Relaxed crystal structures

Au2Al (I4/mmm), relaxed in r2SCAN:
{"group": "I4/mmm", "cell": {"a": 3.336, "c": 8.829}, "sites": [["Au", "4e", 0, 0, 0.3441], ["Al", "2a", 0, 0, 0]]}

CaAu2 (Imma), relaxed in r2SCAN:
{"group": "Imma", "cell": {"a": 4.631, "b": 7.094, "c": 8.178}, "sites": [["Ca", "4e", 0, 0.25, 0.5404], ["Au", "8h", 0, 0.0396, 0.1621]]}

CaAu2 (I4/mmm), relaxed in PBE:
{"group": "I4/mmm", "cell": {"a": 3.785, "c": 9.19}, "sites": [["Au", "4e", 0, 0, 0.3329], ["Ca", "2a", 0, 0, 0]]}

Au2Zn (I4/mmm), relaxed in r2SCAN:
{"group": "I4/mmm", "cell": {"a": 3.186, "c": 9.608}, "sites": [["Au", "4e", 0, 0, 0.3468], ["Zn", "2a", 0, 0, 0]]}

ScAu2 (I4/mmm), relaxed in PBE:
{"group": "I4/mmm", "cell": {"a": 3.568, "c": 8.819}, "sites": [["Au", "4e", 0, 0, 0.337], ["Sc", "2a", 0, 0, 0]]}

CaAu2 (Fd-3m), relaxed in r2SCAN:
{"group": "Fd-3m", "origin": 2, "cell": {"a": 7.987}, "sites": [["Ca", "8a", 0.125, 0.125, 0.125], ["Au", "16d", 0.5, 0.5, 0.5]]}

MgAu2 (Cmcm), relaxed in r2SCAN:
{"group": "Cmcm", "cell": {"a": 3.876, "b": 12.818, "c": 4.2}, "sites": [["Mg", "4c", 0, 0.0941, 0.25], ["Au", "4c", 0, 0.7542, 0.25], ["Au", "4c", 0, 0.4261, 0.25]]}

RaAu2 (P6/mmm), relaxed in r2SCAN:
{"group": "P6/mmm", "cell": {"a": 4.88, "c": 4.372}, "sites": [["Ra", "1a", 0, 0, 0], ["Au", "2d", "1/3", "2/3", 0.5]]}

AcAu2 (P6/mmm), relaxed in r2SCAN:
{"group": "P6/mmm", "cell": {"a": 4.796, "c": 3.97}, "sites": [["Ac", "1a", 0, 0, 0], ["Au", "2d", "1/3", "2/3", 0.5]]}
